Relaxed crystal structures

HfZr2Mn9 (P3m1), relaxed in r2SCAN:
{"group": "P3m1", "cell": {"a": 5.177, "c": 8.244}, "sites": [["Hf", "1a", 0, 0, 0], ["Zr", "1b", "1/3", "2/3", 0.1463], ["Zr", "1b", "1/3", "2/3", 0.5115], ["Mn", "1a", 0, 0, 0.6379], ["Mn", "1c", "2/3", "1/3", 0.0752], ["Mn", "1c", "2/3", "1/3", 0.5767], ["Mn", "3d", 0.4953, 0.5047, 0.8243], ["Mn", "3d", 0.8378, 0.1622, 0.3246]]}

Mn6BP (C2), relaxed in r2SCAN:
{"group": "C2", "cell": {"a": 12.853, "b": 4.452, "c": 8.982, "beta": 133.79}, "sites": [["Mn", "4c", 0.0326, 0, 0.3899], ["Mn", "4c", 0.0749, 0.239, 0.9557], ["Mn", "4c", 0.104, 0.7586, 0.1921], ["Mn", "4c", 0.1316, 0.4891, 0.657], ["Mn", "4c", 0.163, 0.7383, 0.9453], ["Mn", "4c", 0.2126, 0.2596, 0.3886], ["B", "4c", 0.047, 0.5127, 0.3452], ["P", "4c", 0.2039, 0.99, 0.7524]]}
